Relaxed point defects in BaSb2O4 (C2/m)

Each is one defect in a periodic cell, named by the atoms that it adds and removes. Nearby atoms may have rearranged, and its site needn't be the most stable one. Unless it was free, the lattice is the bulk crystal's, which may come from another functional.

N in place of one O atom (Ba8NO31Sb16, charge +1), loosely relaxed in r2SCAN+rVV10:
56
Lattice="0.915 -8.4618 -6.9405 -0.915 -8.4618 6.9405 -8.8888 -2.1155 -7.2231" pbc="T T T"
Sb -6.544 -10.617 -12.112
Ba -3.979 -10.487 -8.826
O -5.145 -12.709 -7.975
O -5.17 -8.339 -7.941
Sb -7.082 -8.446 -7.79
Sb -7.001 -4.23 -7.843
Sb -7.044 -12.699 -7.73
O -7.192 -6.345 -7.209
O -6.946 -14.825 -7.128
O -6.921 -10.586 -7.141
O -0.866 -8.451 -7.069
O -2.875 -10.391 -6.311
Sb -0.962 -10.377 -6.179
O -2.738 -6.317 -6.245
O -7.143 -8.444 -5.763
O -7.174 -4.239 -5.814
O -7.093 -16.95 -5.717
O -7.045 -12.702 -5.711
Ba -4.087 -12.693 -5.42
Ba -4.256 -8.377 -5.339
Ba -4.171 -4.235 -5.325
Sb -7.365 -10.584 -5.157
Sb -7.503 -6.314 -5.202
Sb -7.348 -14.815 -5.138
O -5.726 -6.293 -4.459
O -5.566 -14.825 -4.421
O -5.594 -10.57 -4.416
O -5.684 -2.182 -4.428
O -3.147 -12.708 -2.924
O -3.167 -17.055 -2.827
O -3.182 -8.376 -2.822
O -3.323 -4.263 -2.709
Sb -1.379 -12.778 -2.196
Sb -1.385 -8.582 -2.202
Ba -4.605 -14.803 -1.929
Ba -4.641 -10.623 -1.934
Ba -4.899 -6.443 -1.924
O -1.738 -14.824 -1.569
O -1.718 -10.545 -1.611
Sb -1.893 -4.116 -1.501
O -1.397 -5.998 -1.334
N -1.423 -2.227 -1.28
O -6.106 -8.582 -1.029
O -5.988 -12.721 -0.921
Sb -8.009 -8.503 -0.802
O -1.77 -12.67 -0.206
O -8.009 -10.586 -0.222
O -1.683 -8.384 -0.225
Sb -1.732 -10.623 0.433
O -2.236 -4.238 0.414
Sb -1.756 -14.791 0.467
O -3.742 -6.543 0.543
O -3.627 -10.588 0.664
Sb -1.841 -6.482 0.667
Ba -5.135 -8.545 1.596
Sb -2.295 -8.54 4.813

N in place of one O atom (Ba8NO31Sb16, charge +3, atomic moments summing to 1.4 μB), loosely relaxed in r2SCAN+rVV10:
56
Lattice="0.915 -8.4618 -6.9405 -0.915 -8.4618 6.9405 -8.8888 -2.1155 -7.2231" pbc="T T T"
Sb -6.561 -10.619 -12.134
Ba -3.865 -10.586 -8.828
O -5.29 -12.808 -7.985
O -5.117 -8.384 -7.914
Sb -7.169 -12.489 -7.806
Sb -6.983 -4.291 -7.8
Sb -7.024 -8.421 -7.717
O -7.809 -14.774 -7.378
O -7.02 -6.356 -7.111
O -6.85 -10.552 -7.041
O -0.931 -8.428 -6.894
O -2.924 -10.615 -6.321
Sb -1.029 -10.695 -6.235
O -2.81 -6.334 -6.202
Sb -0.937 -6.609 -6.013
O -7.221 -16.883 -5.899
O -7.276 -12.747 -5.81
O -7.133 -4.223 -5.767
O -7.121 -8.455 -5.681
Ba -4.429 -12.713 -5.446
Ba -4.256 -8.515 -5.277
Ba -4.245 -4.222 -5.262
Sb -7.661 -14.834 -5.231
Sb -7.442 -10.528 -5.079
Sb -7.439 -6.327 -5.115
O -5.87 -14.81 -4.507
O -5.67 -6.342 -4.377
O -5.746 -2.092 -4.387
O -5.72 -10.621 -4.244
O -2.622 -11.716 -3.571
N -2.538 -12.848 -3.034
O -3.101 -8.483 -2.784
O -3.179 -4.203 -2.756
O -3.122 -16.89 -2.692
Sb -1.358 -8.273 -2.051
Sb -1.421 -4.198 -2.022
Ba -4.644 -14.819 -1.869
Ba -4.687 -6.352 -1.904
Ba -4.532 -10.577 -1.766
Sb -0.504 -12.775 -1.626
O -1.725 -6.379 -1.393
O -1.709 -2.113 -1.345
O -5.978 -12.719 -0.968
O -1.353 -14.407 -0.881
Sb -7.897 -8.676 -0.943
O -5.991 -8.475 -0.932
O -1.662 -11.44 -0.749
O -7.882 -10.621 -0.236
O -1.759 -8.634 -0.096
O -1.873 -4.261 -0.021
O -3.77 -6.349 0.727
Sb -1.874 -6.267 0.658
O -3.729 -10.513 0.902
Sb -1.834 -10.383 0.924
Ba -5.228 -8.418 1.7
Sb -2.298 -8.626 5.002

N in place of one O atom (Ba8NO31Sb16, charge +2, atomic moments summing to 0.7 μB), loosely relaxed in r2SCAN+rVV10:
56
Lattice="0.915 -8.4618 -6.9405 -0.915 -8.4618 6.9405 -8.8888 -2.1155 -7.2231" pbc="T T T"
Sb -6.551 -10.603 -12.094
Ba -3.891 -10.573 -8.829
O -5.245 -12.716 -7.965
O -5.136 -8.395 -7.902
Sb -6.99 -4.232 -7.779
Sb -7.14 -12.671 -7.69
Sb -7.047 -8.443 -7.722
O -7.079 -14.801 -7.088
O -6.97 -10.574 -7.059
O -7.049 -6.344 -7.137
O -0.89 -8.424 -6.912
O -2.905 -10.556 -6.363
Sb -1.021 -10.677 -6.234
Sb -0.89 -6.547 -6.178
O -2.775 -6.354 -6.098
O -7.129 -4.229 -5.753
O -7.136 -16.937 -5.706
O -7.189 -12.689 -5.66
O -7.141 -8.442 -5.697
Ba -4.354 -12.678 -5.393
Ba -4.274 -8.511 -5.275
Ba -4.248 -4.232 -5.245
Sb -7.463 -14.825 -5.088
Sb -7.466 -10.553 -5.082
Sb -7.454 -6.326 -5.145
O -5.696 -6.344 -4.371
O -5.709 -2.131 -4.385
O -5.705 -14.802 -4.307
O -5.728 -10.58 -4.261
O -2.592 -11.557 -3.716
N -2.637 -12.783 -3.192
O -3.15 -8.44 -2.791
O -3.132 -16.918 -2.698
O -3.203 -4.21 -2.73
Sb -1.388 -8.278 -2.101
Sb -0.936 -12.843 -2.007
Sb -1.439 -4.19 -2.019
Ba -4.76 -6.341 -1.872
Ba -4.623 -14.802 -1.831
Ba -4.566 -10.576 -1.813
O -1.726 -6.391 -1.407
O -1.689 -2.119 -1.348
O -1.677 -14.517 -1.176
O -5.981 -12.687 -0.938
O -1.917 -11.567 -0.853
O -6.001 -8.503 -0.911
Sb -7.917 -8.49 -0.787
O -7.957 -10.58 -0.2
O -1.784 -8.707 -0.17
O -1.879 -4.271 -0.012
Sb -1.872 -6.278 0.634
O -3.762 -6.372 0.706
Sb -1.801 -10.48 0.805
O -3.69 -10.536 0.973
Ba -5.177 -8.442 1.714
Sb -2.298 -8.623 4.972

N in place of one O atom (Ba20NO79Sb40, charge -1), relaxed in r2SCAN+rVV10:
140
Lattice="-1.83 0 13.8809 9.8038 -10.5773 0.2827 9.8038 10.5773 0.2827" pbc="T T T"
O 1.826 0 0.099
O 11.648 -6.345 0.387
O 11.647 -2.116 0.385
O 11.647 2.116 0.385
O 11.649 6.345 0.387
Sb 7.99 -8.464 0.784
Sb 7.99 -4.231 0.789
Sb 7.991 -0.002 0.788
Sb 7.99 4.23 0.79
Sb 7.989 8.46 0.788
O 6.084 -4.232 0.974
O 6.086 -0.003 0.976
O 6.085 4.233 0.975
O 15.886 -2.114 1.26
O 15.888 2.11 1.26
O 1.773 -2.115 1.511
O 1.773 2.116 1.508
O 11.581 -4.23 1.795
O 11.58 0.001 1.792
O 11.581 4.228 1.794
Ba 4.692 -2.118 1.886
Ba 4.695 2.117 1.886
Sb 1.459 0.002 2.097
Ba 14.499 -4.231 2.177
Ba 14.496 -0.001 2.177
Ba 14.502 4.229 2.177
Sb 11.264 -6.347 2.382
Sb 11.259 -2.115 2.38
Sb 11.262 2.115 2.381
Sb 11.262 6.345 2.382
O 3.236 0.005 2.819
O 13.036 -6.348 3.115
O 13.029 -2.114 3.122
O 13.035 2.116 3.119
O 13.032 6.342 3.116
O 5.64 -2.134 4.33
O 5.641 2.129 4.332
O 5.66 -6.376 4.36
O 5.656 6.372 4.359
O 15.454 -0.008 4.65
Sb 7.422 -6.337 5.145
Sb 7.424 -1.98 5.08
Sb 7.425 1.973 5.08
Sb 7.42 6.331 5.142
Ba 4.238 -4.223 5.326
Ba 4.212 -0.002 5.333
Ba 4.239 4.219 5.326
Sb 17.221 -0.005 5.42
Ba 14.011 -2.12 5.623
Ba 14.014 2.115 5.622
O 7.071 -4.321 5.712
N 7.095 -0.004 5.673
O 7.072 4.315 5.71
O 16.896 -2.095 6.005
O 16.894 2.087 6.004
O 2.804 -2.125 6.237
O 2.806 2.123 6.238
O 12.609 -4.241 6.513
O 12.627 0 6.524
O 12.611 4.237 6.513
Sb 10.705 -8.46 6.713
Sb 10.703 -4.234 6.708
Sb 10.718 0 6.699
Sb 10.705 4.23 6.706
Sb 10.703 8.458 6.714
O 7.021 -6.399 7.141
O 7.026 -2.17 7.089
O 0.93 -0.002 7.053
O 7.031 2.163 7.088
O 7.02 6.391 7.139
O 10.732 -6.348 7.335
O 10.75 -2.118 7.329
O 10.753 2.116 7.329
O 10.73 6.345 7.334
O 16.823 -0.004 7.41
Sb 7.06 -8.47 7.748
Sb 7.067 -4.217 7.713
Sb 7.053 -0.004 7.707
Sb 7.069 4.212 7.712
Sb 7.06 8.46 7.748
O 5.157 -4.23 7.941
O 5.13 -0.004 7.948
O 5.159 4.227 7.941
O 14.952 -2.111 8.224
O 14.952 2.103 8.224
O 0.863 -2.117 8.461
O 0.862 2.115 8.459
O 10.671 -4.233 8.738
O 10.67 0 8.73
O 10.671 4.229 8.736
Ba 3.778 -2.115 8.822
Ba 3.783 2.111 8.822
Sb 0.542 0 9.043
Ba 13.583 -4.237 9.101
Ba 13.572 -0.004 9.111
Ba 13.584 4.233 9.1
Sb 10.344 -6.347 9.325
Sb 10.34 -2.116 9.315
Sb 10.345 2.114 9.316
Sb 10.34 6.342 9.323
O 2.311 0.004 9.792
O 12.111 -6.347 10.077
O 12.103 -2.118 10.079
O 12.11 2.117 10.077
O 12.106 6.337 10.078
O 4.741 -6.344 11.318
O 4.734 -2.118 11.33
O 4.738 2.114 11.331
O 4.738 6.348 11.321
O 14.536 -0.007 11.609
Sb 6.512 -6.344 12.055
Sb 6.511 -2.116 12.055
Sb 6.514 2.114 12.057
Sb 6.51 6.344 12.056
Ba 3.274 -4.232 12.268
Ba 3.277 0 12.267
Sb 16.312 -0.004 12.335
Ba 3.276 4.231 12.269
O 6.194 -4.232 12.642
Ba 13.078 -2.118 12.551
O 6.2 -0.002 12.641
Ba 13.083 2.116 12.55
O 6.194 4.232 12.643
O 15.998 -2.116 12.924
O 15.996 2.112 12.92
O 1.875 -2.112 13.162
O 1.878 2.113 13.163
O 11.688 -4.233 13.457
O 11.694 0.001 13.458
O 11.69 4.228 13.458
Sb 9.776 -8.461 13.646
Sb 9.788 0.001 13.647
Sb 9.785 4.231 13.65
Sb 9.775 8.462 13.648
Sb 9.783 -4.232 13.65
O 6.126 -6.35 14.048
O 6.126 6.347 14.05
O 6.134 -2.118 14.051
O 6.135 2.115 14.053
O 15.94 -0.002 14.331

N in place of one O atom (Ba20NO79Sb40, atomic moments summing to 0.7 μB), loosely relaxed in r2SCAN+rVV10:
140
Lattice="-1.83 0 13.8809 9.8038 -10.5773 0.2827 9.8038 10.5773 0.2827" pbc="T T T"
O 1.837 0.003 0.117
O 11.652 -6.341 0.404
O 11.638 -2.112 0.405
O 11.653 2.118 0.404
O 11.65 6.349 0.403
Sb 7.997 -8.459 0.786
Sb 7.992 -4.227 0.783
Sb 7.993 0.001 0.784
Sb 7.996 4.233 0.788
Sb 7.992 8.465 0.785
O 6.088 -4.225 0.984
O 6.088 -0.004 0.987
O 6.092 4.235 0.99
O 15.89 -2.111 1.265
O 15.896 2.12 1.276
O 1.779 -2.112 1.53
O 1.781 2.118 1.527
O 11.585 -4.226 1.814
O 11.583 0.002 1.813
O 11.588 4.233 1.812
Ba 4.687 -2.117 1.888
Ba 4.705 2.117 1.893
Sb 1.462 0.005 2.111
Ba 14.501 -4.225 2.175
Ba 14.502 0.003 2.174
Ba 14.504 4.241 2.176
Sb 11.271 -6.345 2.398
Sb 11.266 -2.112 2.399
Sb 11.271 2.119 2.398
Sb 11.261 6.347 2.395
O 3.238 0.008 2.842
O 13.046 -6.348 3.128
O 13.039 -2.108 3.132
O 13.047 2.121 3.131
O 13.031 6.346 3.138
O 5.663 -6.313 4.393
O 5.608 -2.158 4.381
O 5.673 2.102 4.379
O 5.659 6.37 4.376
O 15.464 0.013 4.661
Sb 7.431 -6.331 5.134
Sb 7.462 2.063 5.107
Sb 7.433 6.351 5.125
Sb 7.312 -2.064 5.252
Ba 4.158 0.019 5.336
Ba 4.227 4.232 5.326
Ba 4.156 -4.247 5.356
Sb 17.237 0.011 5.4
Ba 14.011 -2.108 5.62
Ba 14.01 2.124 5.621
O 7.113 -8.442 5.705
N 7.122 -0.008 5.714
O 7.098 4.274 5.708
O 7.122 -4.2 5.759
O 16.914 -2.095 5.991
O 2.791 -2.106 6.237
O 2.792 2.132 6.231
O 12.616 -4.23 6.515
O 12.622 0.013 6.526
O 12.59 4.22 6.52
Sb 10.691 -8.445 6.721
Sb 10.711 -4.226 6.704
Sb 10.715 0.014 6.707
Sb 10.684 4.232 6.72
Sb 10.689 8.471 6.726
O 7.038 -6.332 7.122
O 0.928 0.013 7.056
O 7.069 2.141 7.114
O 7.042 6.379 7.124
O 6.919 -2.138 7.232
O 10.728 -6.335 7.336
O 10.727 -2.108 7.32
O 10.732 2.122 7.338
O 10.733 6.353 7.338
O 16.854 0.023 7.394
Sb 7.077 -8.452 7.734
Sb 7.089 4.25 7.718
Sb 7.081 8.48 7.735
Sb 7.042 -4.239 7.797
Sb 7.078 0.048 7.802
O 5.159 0.061 7.923
O 5.179 4.244 7.929
O 5.138 -4.277 7.952
O 14.978 -2.098 8.215
O 14.977 2.122 8.215
O 0.866 -2.105 8.468
O 10.665 -8.447 8.748
O 10.668 -4.218 8.732
O 10.667 0.005 8.734
O 10.659 4.233 8.749
Ba 3.803 -2.104 8.817
Ba 3.767 2.146 8.835
Ba 13.589 -4.221 9.109
Sb 0.554 0.012 9.052
Ba 13.583 0.008 9.118
Ba 13.552 4.217 9.125
Sb 10.343 -6.328 9.329
Sb 10.349 -2.106 9.318
Sb 10.337 2.115 9.33
Sb 10.345 6.355 9.331
O 2.33 0.013 9.781
O 12.111 -6.325 10.077
O 12.121 -2.105 10.058
O 12.105 2.11 10.081
O 12.117 6.357 10.068
O 4.732 -6.345 11.325
O 4.734 -2.112 11.316
O 4.733 2.119 11.324
O 4.735 6.352 11.32
O 14.533 -0.001 11.608
Sb 6.507 -6.344 12.055
Sb 6.508 -2.112 12.05
Sb 6.508 2.119 12.055
Sb 6.508 6.349 12.055
Ba 3.276 -4.225 12.272
Ba 3.276 0.003 12.275
Sb 16.31 0.002 12.336
Ba 3.275 4.239 12.282
O 6.188 -4.228 12.637
Ba 13.077 -2.114 12.554
O 6.192 0.002 12.638
Ba 13.079 2.116 12.568
O 6.188 4.234 12.641
O 15.994 -2.112 12.922
O 15.993 2.118 12.922
O 1.879 -2.111 13.18
O 1.884 2.118 13.18
O 11.683 -4.223 13.463
O 11.686 0 13.465
O 11.689 4.234 13.466
Sb 9.783 -8.457 13.664
Sb 9.779 -4.227 13.667
Sb 9.781 0.004 13.666
Sb 9.784 4.233 13.665
Sb 9.778 8.464 13.666
O 6.127 -6.343 14.049
O 6.129 -2.113 14.044
O 6.124 6.35 14.049
O 6.128 2.117 14.05
O 15.933 0.004 14.331
